Relaxed structures from a DFT study of Se on Si's site at the coherent twin boundary on (111) in SiC (F-43m)

They can include metastable forms and reference structures, such as a clean host or a free molecule. Learned potentials proposed many of the starting structures, and made any amorphous part.

A guest at one site (C168SeSi167), relaxed in r2SCAN:
336
Lattice="9.2414 -5.3355 0 0 10.671 0 0 0 35.2273" pbc="T T T"
Si 0 0 0
Si 7.701 2.67 -0.003
Si 6.162 5.335 -0.003
C 4.616 -2.665 1.877
C 7.702 -2.67 1.885
C 0 0 1.891
C 3.077 0.001 1.885
C 6.161 0 1.883
C 1.539 2.665 1.885
C 4.625 2.67 1.877
C 7.703 2.67 1.885
C 0 5.331 1.877
C 3.08 5.336 1.883
C 6.163 5.336 1.885
C 1.538 8.006 1.885
Si 6.154 -3.553 2.504
Si 1.538 -0.888 2.522
Si 4.618 -0.888 2.509
Si 7.701 -0.891 2.509
Si 0 1.777 2.522
Si 3.087 1.783 2.504
Si 6.163 1.781 2.51
Si 1.54 4.444 2.509
Si 4.623 4.448 2.51
Si 7.703 4.448 2.522
Si 0 7.106 2.504
Si 3.078 7.116 2.509
C 6.142 -3.546 4.383
C 1.536 -0.887 4.424
C 4.616 -0.884 4.395
C 7.7 -0.895 4.395
C 0 1.774 4.424
C 3.098 1.789 4.384
C 6.167 1.781 4.395
C 1.542 4.44 4.395
C 7.706 4.449 4.425
C 4.625 4.451 4.395
C 0 7.093 4.383
C 3.074 7.116 4.395
Si 7.67 -4.427 5.019
Si 3.082 -1.78 5.031
Si 6.152 -1.769 5.023
Si 1.569 0.907 5.017
Si 4.632 0.893 5.023
Si 7.698 0.878 5.023
Si 0 3.56 5.031
Si 3.089 3.566 5.023
Si 6.159 3.556 5.032
Si 1.543 6.214 5.023
Si 4.609 6.228 5.023
Si 0.001 8.857 5.019
C 7.477 -4.313 6.9
C 3.079 -1.777 6.918
C 6.137 -1.75 6.906
C 4.655 0.897 6.906
C 7.689 0.856 6.906
C 1.76 1.017 6.901
C 0 3.556 6.918
C 3.103 3.584 6.906
C 6.164 3.559 6.918
C 1.553 6.19 6.906
C 4.585 6.232 6.906
C 0.002 8.632 6.9
Se 0 0.001 7.372
Si 4.622 -2.667 7.538
Si 6.16 0.001 7.534
Si 4.62 2.668 7.538
Si 0.001 5.337 7.538
Si 3.08 5.335 7.534
Si 7.664 -2.614 7.552
Si 3.143 0.005 7.553
Si 7.676 2.611 7.552
Si 1.576 2.72 7.553
Si 6.099 5.343 7.552
Si 1.568 7.945 7.552
C 4.623 -2.668 9.435
C 7.697 -2.652 9.437
C 0.001 0.001 9.41
C 3.095 -0.003 9.438
C 6.161 0.001 9.434
C 1.545 2.682 9.438
C 4.619 2.667 9.435
C 7.692 2.658 9.437
C 0 5.339 9.435
C 3.081 5.336 9.434
C 6.147 5.333 9.437
C 1.551 7.993 9.437
Si 7.676 -4.43 10.033
Si 1.566 0.905 10.034
Si 0.001 8.864 10.033
Si 3.086 -1.781 10.062
Si 6.156 -1.772 10.064
Si 4.629 0.892 10.064
Si 7.699 0.882 10.064
Si 0 3.564 10.062
Si 3.086 3.563 10.064
Si 6.156 3.555 10.062
Si 1.543 6.218 10.064
Si 4.613 6.227 10.064
C 7.706 -4.448 11.926
C 3.082 -1.779 11.948
C 6.16 -1.777 11.949
C 1.536 0.887 11.926
C 4.622 0.89 11.949
C 7.701 0.889 11.949
C 0 3.559 11.948
C 3.082 3.559 11.949
C 6.16 3.557 11.947
C 1.541 6.224 11.949
C 4.62 6.226 11.949
C 0 8.899 11.926
Si 6.161 -3.556 12.569
Si 1.541 -0.889 12.565
Si 4.621 -0.888 12.578
Si 7.701 -0.889 12.578
Si 0 1.78 12.565
Si 3.081 1.779 12.569
Si 6.161 1.779 12.577
Si 1.541 4.447 12.578
Si 4.621 4.447 12.577
Si 7.701 4.447 12.564
Si 0 7.115 12.569
Si 3.081 7.115 12.578
C 6.164 -3.558 14.457
C 1.539 -0.888 14.454
C 4.621 -0.889 14.463
C 7.701 -0.888 14.463
C 0 1.778 14.454
C 3.078 1.777 14.457
C 6.161 1.779 14.463
C 1.54 4.447 14.463
C 4.621 4.447 14.463
C 7.703 4.448 14.454
C 0 7.118 14.457
C 3.081 7.115 14.463
Si 4.622 -2.668 15.089
Si 7.703 -2.668 15.087
Si 0 0.001 15.085
Si 3.08 0 15.087
Si 6.161 0.001 15.091
Si 1.539 2.668 15.087
Si 4.619 2.668 15.089
Si 7.701 2.67 15.087
Si 0 5.338 15.089
Si 3.081 5.336 15.091
Si 6.162 5.335 15.087
Si 1.541 8.005 15.087
C 4.622 -2.668 16.976
C 7.702 -2.668 16.975
C 0 0.001 16.973
C 3.08 0 16.975
C 6.161 0.001 16.977
C 1.54 2.668 16.975
C 4.62 2.668 16.976
C 7.701 2.669 16.975
C 0 5.338 16.976
C 3.081 5.336 16.977
C 6.162 5.336 16.975
C 1.54 8.005 16.975
Si 7.702 -4.446 17.604
Si 3.081 -1.778 17.604
Si 6.162 -1.778 17.605
Si 1.54 0.89 17.604
Si 4.62 0.889 17.605
Si 7.701 0.891 17.605
Si 0 3.558 17.604
Si 3.08 3.557 17.605
Si 6.161 3.557 17.604
Si 1.54 6.226 17.605
Si 4.622 6.225 17.605
Si 0 8.894 17.604
C 7.701 -4.446 19.491
C 3.081 -1.778 19.491
C 6.161 -1.778 19.492
C 1.54 0.89 19.491
C 4.62 0.89 19.492
C 7.701 0.89 19.492
C 0 3.558 19.491
C 3.08 3.557 19.492
C 6.161 3.557 19.491
C 1.54 6.226 19.492
C 4.621 6.225 19.492
C 0 8.893 19.491
Si 6.161 -3.557 20.12
Si 1.54 -0.889 20.12
Si 4.621 -0.889 20.12
Si 7.701 -0.888 20.12
Si 0 1.779 20.12
Si 3.08 1.779 20.12
Si 6.161 1.779 20.12
Si 1.54 4.447 20.12
Si 4.621 4.447 20.12
Si 7.701 4.447 20.12
Si 0 7.115 20.12
Si 3.081 7.115 20.12
C 6.161 -3.557 22.008
C 1.54 -0.889 22.007
C 4.621 -0.889 22.007
C 7.701 -0.889 22.007
C 0 1.779 22.007
C 3.08 1.779 22.008
C 6.161 1.779 22.007
C 1.54 4.447 22.007
C 4.621 4.447 22.007
C 7.701 4.447 22.007
C 0 7.115 22.008
C 3.081 7.115 22.007
Si 4.621 -2.667 22.636
Si 7.701 -2.667 22.636
Si 0 0.001 22.636
Si 3.08 0 22.636
Si 6.161 0.001 22.636
Si 1.54 2.668 22.636
Si 4.621 2.668 22.636
Si 7.701 2.668 22.636
Si 0 5.336 22.636
Si 3.08 5.336 22.636
Si 6.161 5.336 22.636
Si 1.54 8.004 22.636
C 4.621 -2.667 24.522
C 7.701 -2.667 24.522
C 0 0 24.522
C 3.08 0 24.522
C 6.161 0 24.522
C 1.54 2.668 24.522
C 4.621 2.668 24.522
C 7.701 2.668 24.522
C 0 5.336 24.522
C 3.08 5.336 24.522
C 6.161 5.336 24.522
C 1.54 8.004 24.522
Si 7.701 -4.446 25.156
Si 3.08 -1.778 25.156
Si 6.161 -1.778 25.156
Si 1.54 0.89 25.156
Si 4.621 0.89 25.156
Si 7.701 0.89 25.156
Si 0 3.558 25.156
Si 3.08 3.557 25.156
Si 6.161 3.557 25.156
Si 1.54 6.225 25.156
Si 4.621 6.225 25.156
Si 0 8.893 25.156
C 7.701 -4.446 27.048
C 3.08 -1.778 27.048
C 6.161 -1.778 27.048
C 1.54 0.89 27.048
C 4.621 0.89 27.048
C 7.701 0.89 27.048
C 0 3.558 27.048
C 3.08 3.557 27.048
C 6.161 3.557 27.048
C 1.54 6.225 27.048
C 4.621 6.225 27.048
C 0 8.893 27.048
Si 4.621 -2.667 27.675
Si 7.701 -2.667 27.675
Si 0 0 27.675
Si 3.08 0 27.675
Si 6.161 0 27.675
Si 1.54 2.668 27.675
Si 4.62 2.668 27.675
Si 7.701 2.668 27.675
Si 0 5.336 27.675
Si 3.08 5.336 27.675
Si 6.161 5.336 27.675
Si 1.54 8.004 27.675
C 4.621 -2.667 29.562
C 7.701 -2.667 29.562
C 0 0 29.562
C 3.08 0 29.562
C 6.161 0 29.562
C 1.54 2.668 29.562
C 4.62 2.668 29.562
C 7.701 2.668 29.562
C 0 5.336 29.562
C 3.08 5.336 29.562
C 6.161 5.336 29.562
C 1.54 8.004 29.562
Si 6.161 -3.557 30.191
Si 1.54 -0.889 30.191
Si 4.621 -0.889 30.191
Si 7.701 -0.889 30.191
Si 0 1.779 30.191
Si 3.08 1.779 30.191
Si 6.161 1.779 30.191
Si 1.54 4.447 30.191
Si 4.62 4.447 30.191
Si 7.701 4.447 30.191
Si 0 7.115 30.191
Si 3.08 7.114 30.191
C 6.161 -3.557 32.079
C 1.54 -0.889 32.078
C 4.621 -0.889 32.078
C 7.701 -0.889 32.078
C 0 1.779 32.078
C 3.08 1.779 32.079
C 6.16 1.779 32.078
C 1.54 4.447 32.078
C 4.62 4.446 32.078
C 7.701 4.447 32.078
C 0 7.115 32.079
C 3.081 7.114 32.078
Si 7.701 -4.446 32.708
Si 3.08 -1.778 32.706
Si 6.161 -1.778 32.707
Si 1.539 0.889 32.708
Si 4.62 0.889 32.707
Si 7.701 0.89 32.707
Si 0 3.557 32.706
Si 3.08 3.557 32.707
Si 6.161 3.558 32.706
Si 1.54 6.226 32.707
Si 4.621 6.225 32.707
Si 0 8.894 32.708
C 7.702 -4.447 34.596
C 3.079 -1.778 34.593
C 6.161 -1.779 34.595
C 1.539 0.889 34.595
C 4.62 0.889 34.595
C 7.701 0.891 34.595
C 0 3.556 34.593
C 3.079 3.557 34.595
C 6.162 3.558 34.593
C 1.54 6.226 34.595
C 4.621 6.225 34.595
C 0 8.894 34.596
Si 4.619 -2.667 35.22
Si 7.702 -2.669 35.224
Si 3.079 0 35.224
Si 6.161 0 35.223
Si 1.539 2.667 35.224
Si 4.622 2.669 35.22
Si 0 5.334 35.22
Si 3.08 5.336 35.223
Si 1.54 8.005 35.224

A guest at one site (C168SeSi167), relaxed in r2SCAN:
336
Lattice="9.2414 -5.3355 0 0 10.671 0 0 0 35.2273" pbc="T T T"
C 7.693 -2.668 1.878
C 3.077 -0.002 1.88
C 6.157 -0.003 1.879
C 9.238 -0.002 1.878
C 1.536 2.667 1.88
C 4.62 2.668 1.881
C 7.697 2.665 1.878
C 3.076 5.334 1.879
C 6.156 5.334 1.878
C 9.233 5.331 1.875
C 1.536 7.997 1.878
C 4.616 8.002 1.878
Si 9.233 -3.56 2.451
Si 4.623 -0.893 2.499
Si 7.699 -0.888 2.498
Si 3.082 1.78 2.456
Si 6.162 1.774 2.499
Si 9.234 1.775 2.499
Si 7.69 4.441 2.498
Si 1.538 4.451 2.499
Si 4.617 4.45 2.499
Si 3.08 7.112 2.498
Si 6.154 7.11 2.499
Si 1.533 9.776 2.451
C 6.158 -3.555 4.391
C 9.184 -3.536 4.376
C 4.623 -0.89 4.395
C 7.701 -0.893 4.39
C 3.144 1.816 4.383
C 6.166 1.778 4.392
C 1.541 4.449 4.395
C 7.694 4.443 4.392
C 4.622 4.451 4.392
C 0 7.111 4.391
C 3.077 7.116 4.39
C 1.529 9.723 4.376
Si 3.118 -1.801 5.034
Si 6.168 -1.782 5.021
Se 1.545 0.893 4.999
Si 4.668 0.87 5.035
Si 7.705 0.888 5.019
Si 9.198 3.531 5.032
Si -0.001 3.602 5.034
Si 3.087 3.608 5.035
Si 6.154 3.554 5.021
Si 1.54 6.233 5.021
Si 4.621 6.229 5.019
Si 7.657 6.201 5.032
C 7.703 -4.443 6.91
C 3.087 -1.777 6.911
C 6.168 -1.776 6.91
C 1.55 0.895 6.949
C 4.632 0.893 6.913
C 7.708 0.892 6.908
C 0.005 3.562 6.911
C 3.089 3.566 6.913
C 6.165 3.56 6.909
C 1.546 6.23 6.91
C 4.626 6.229 6.908
C 0.003 8.894 6.91
Si 4.634 -2.668 7.544
Si 7.705 -2.662 7.543
Si 6.177 0 7.546
Si 4.631 2.674 7.544
Si 7.7 2.667 7.544
Si 0.006 5.348 7.544
Si 3.088 5.35 7.546
Si 6.16 5.336 7.544
Si 1.546 8.004 7.543
Si 3.127 -0.017 7.554
Si 1.548 2.717 7.554
Si 9.211 5.318 7.551
C 4.631 -2.661 9.436
C 7.711 -2.661 9.434
C 0.014 0.008 9.432
C 3.09 0.008 9.434
C 6.172 0.006 9.436
C 1.551 2.673 9.434
C 4.632 2.674 9.435
C 7.712 2.674 9.435
C 0.01 5.342 9.436
C 3.091 5.343 9.436
C 6.171 5.342 9.435
C 1.551 8.009 9.434
Si 7.708 -4.438 10.064
Si 3.09 -1.777 10.065
Si 6.17 -1.772 10.065
Si 1.551 0.896 10.066
Si 4.635 0.898 10.065
Si 7.711 0.895 10.065
Si 0.006 3.565 10.065
Si 3.095 3.565 10.065
Si 6.172 3.564 10.064
Si 1.55 6.23 10.065
Si 4.631 6.231 10.065
Si 0.01 8.895 10.064
C 7.709 -4.442 11.947
C 3.088 -1.773 11.948
C 6.169 -1.774 11.949
C 1.548 0.894 11.947
C 4.628 0.893 11.948
C 7.709 0.894 11.949
C 0.008 3.561 11.948
C 3.087 3.561 11.948
C 6.168 3.561 11.949
C 1.547 6.23 11.949
C 4.628 6.229 11.949
C 0.007 8.898 11.947
Si 6.168 -3.553 12.579
Si 1.547 -0.885 12.579
Si 4.628 -0.885 12.579
Si 7.708 -0.885 12.579
Si 0.007 1.783 12.579
Si 3.088 1.783 12.579
Si 6.168 1.783 12.579
Si 1.547 4.451 12.579
Si 4.628 4.451 12.579
Si 7.708 4.45 12.579
Si 0.007 7.119 12.579
Si 3.088 7.118 12.579
C 6.167 -3.554 14.464
C 1.546 -0.886 14.463
C 4.626 -0.886 14.463
C 7.707 -0.886 14.464
C 0.006 1.782 14.463
C 3.086 1.782 14.463
C 6.166 1.782 14.464
C 1.546 4.45 14.463
C 4.626 4.45 14.464
C 7.707 4.45 14.463
C 0.005 7.118 14.463
C 3.086 7.118 14.464
Si 4.626 -2.665 15.093
Si 7.706 -2.664 15.093
Si 0.005 0.003 15.093
Si 3.086 0.003 15.093
Si 6.166 0.003 15.093
Si 1.545 2.671 15.093
Si 4.626 2.671 15.093
Si 7.706 2.671 15.093
Si 0.005 5.339 15.093
Si 3.086 5.339 15.093
Si 6.166 5.339 15.093
Si 1.545 8.007 15.093
C 4.624 -2.666 16.978
C 7.704 -2.666 16.978
C 0.003 0.002 16.978
C 3.084 0.002 16.978
C 6.164 0.002 16.978
C 1.543 2.67 16.978
C 4.624 2.67 16.978
C 7.704 2.67 16.978
C 0.003 5.338 16.978
C 3.084 5.338 16.978
C 6.164 5.338 16.978
C 1.543 8.006 16.978
Si 7.704 -4.444 17.608
Si 3.083 -1.776 17.608
Si 6.164 -1.777 17.608
Si 1.543 0.891 17.608
Si 4.624 0.891 17.608
Si 7.704 0.891 17.608
Si 0.003 3.559 17.608
Si 3.083 3.559 17.608
Si 6.164 3.559 17.608
Si 1.543 6.227 17.608
Si 4.624 6.227 17.608
Si 0.003 8.895 17.608
C 7.702 -4.445 19.493
C 3.082 -1.778 19.493
C 6.162 -1.778 19.493
C 1.541 0.89 19.493
C 4.622 0.89 19.493
C 7.702 0.89 19.493
C 0.001 3.558 19.493
C 3.082 3.558 19.493
C 6.162 3.558 19.493
C 1.541 6.226 19.493
C 4.622 6.226 19.493
C 0.001 8.894 19.493
Si 6.162 -3.556 20.122
Si 1.541 -0.888 20.122
Si 4.621 -0.888 20.122
Si 7.702 -0.888 20.122
Si 0.001 1.779 20.122
Si 3.081 1.779 20.122
Si 6.162 1.779 20.122
Si 1.541 4.447 20.122
Si 4.621 4.447 20.122
Si 7.702 4.447 20.122
Si 0.001 7.115 20.122
Si 3.081 7.115 20.122
C 6.16 -3.557 22.008
C 1.539 -0.889 22.008
C 4.62 -0.889 22.008
C 7.7 -0.889 22.008
C -0.001 1.778 22.008
C 3.08 1.778 22.008
C 6.16 1.778 22.008
C 9.24 1.778 22.008
C 1.539 4.446 22.008
C 4.62 4.446 22.008
C 7.7 4.446 22.008
C 3.08 7.114 22.008
Si 9.24 -5.336 22.637
Si 4.619 -2.668 22.637
Si 7.7 -2.668 22.637
Si 3.079 0 22.637
Si 6.16 0 22.637
Si 9.24 0 22.637
Si 1.539 2.667 22.637
Si 4.619 2.667 22.637
Si 7.7 2.667 22.637
Si 3.079 5.335 22.637
Si 6.16 5.335 22.637
Si 1.539 8.003 22.637
C 7.698 -2.669 24.521
C 3.078 -0.001 24.521
C 6.158 -0.001 24.521
C 9.238 -0.001 24.521
C 1.537 2.666 24.521
C 4.618 2.666 24.521
C 7.698 2.666 24.521
C 3.078 5.334 24.521
C 6.158 5.334 24.521
C 9.238 5.334 24.521
C 1.537 8.002 24.521
C 4.618 8.002 24.521
Si 6.158 -1.78 25.156
Si 9.238 -1.78 25.156
Si 1.537 0.888 25.156
Si 4.617 0.888 25.156
Si 7.698 0.888 25.156
Si 3.077 3.556 25.156
Si 6.158 3.556 25.156
Si 9.238 3.556 25.156
Si 1.537 6.223 25.156
Si 4.617 6.223 25.156
Si 7.698 6.223 25.156
Si 3.077 8.891 25.156
C 6.156 -1.781 27.046
C 9.236 -1.781 27.046
C 1.535 0.887 27.046
C 4.616 0.887 27.046
C 7.696 0.887 27.046
C 3.076 3.555 27.046
C 6.156 3.555 27.046
C 9.236 3.555 27.046
C 1.535 6.222 27.046
C 4.616 6.222 27.046
C 7.696 6.222 27.046
C 3.075 8.89 27.046
Si 7.696 -2.67 27.674
Si 3.075 -0.003 27.674
Si 6.156 -0.003 27.674
Si 9.236 -0.003 27.674
Si 1.535 2.665 27.674
Si 4.616 2.665 27.674
Si 7.696 2.665 27.674
Si 3.075 5.333 27.674
Si 6.156 5.333 27.674
Si 9.236 5.333 27.674
Si 1.535 8.001 27.674
Si 4.615 8.001 27.674
C 7.694 -2.671 29.559
C 3.074 -0.003 29.559
C 6.154 -0.003 29.559
C 9.235 -0.004 29.559
C 1.534 2.664 29.559
C 4.614 2.664 29.559
C 7.695 2.664 29.559
C 3.074 5.332 29.559
C 6.154 5.332 29.559
C 9.235 5.332 29.559
C 1.534 8 29.559
C 4.614 8 29.559
Si 9.234 -3.56 30.188
Si 4.614 -0.893 30.188
Si 7.694 -0.893 30.188
Si 3.074 1.775 30.188
Si 6.154 1.775 30.188
Si 9.235 1.775 30.188
Si 1.534 4.443 30.188
Si 4.614 4.443 30.188
Si 7.694 4.443 30.188
Si 3.074 7.111 30.188
Si 6.154 7.111 30.188
Si 1.533 9.778 30.188
C 9.234 -3.561 32.074
C 4.613 -0.893 32.075
C 7.694 -0.893 32.074
C 3.073 1.775 32.075
C 6.154 1.775 32.075
C 9.234 1.774 32.074
C 1.533 4.442 32.075
C 4.613 4.443 32.075
C 7.693 4.442 32.074
C 3.073 7.11 32.074
C 6.153 7.11 32.074
C 1.533 9.778 32.074
Si 6.154 -1.782 32.701
Si 9.234 -1.782 32.7
Si 1.533 0.886 32.699
Si 4.614 0.886 32.701
Si 7.694 0.885 32.702
Si 3.073 3.554 32.701
Si 6.154 3.553 32.701
Si 9.234 3.552 32.7
Si 1.533 6.221 32.701
Si 4.613 6.221 32.702
Si 7.693 6.221 32.7
Si 3.073 8.889 32.7
C 6.153 -1.782 34.59
C 9.234 -1.782 34.59
C 1.533 0.886 34.589
C 4.615 0.886 34.591
C 7.694 0.885 34.59
C 3.074 3.554 34.591
C 6.154 3.554 34.591
C 9.234 3.552 34.588
C 1.533 6.221 34.59
C 4.614 6.222 34.59
C 7.693 6.222 34.589
C 3.074 8.889 34.59
Si 7.694 -2.67 35.209
Si 3.075 -0.004 35.206
Si 6.156 -0.004 35.214
Si 9.235 -0.003 35.214
Si 1.534 2.666 35.206
Si 4.616 2.666 35.211
Si 7.694 2.663 35.214
Si 3.074 5.334 35.214
Si 6.153 5.332 35.214
Si 9.233 5.331 35.204
Si 1.534 7.999 35.209
Si 4.615 8 35.214
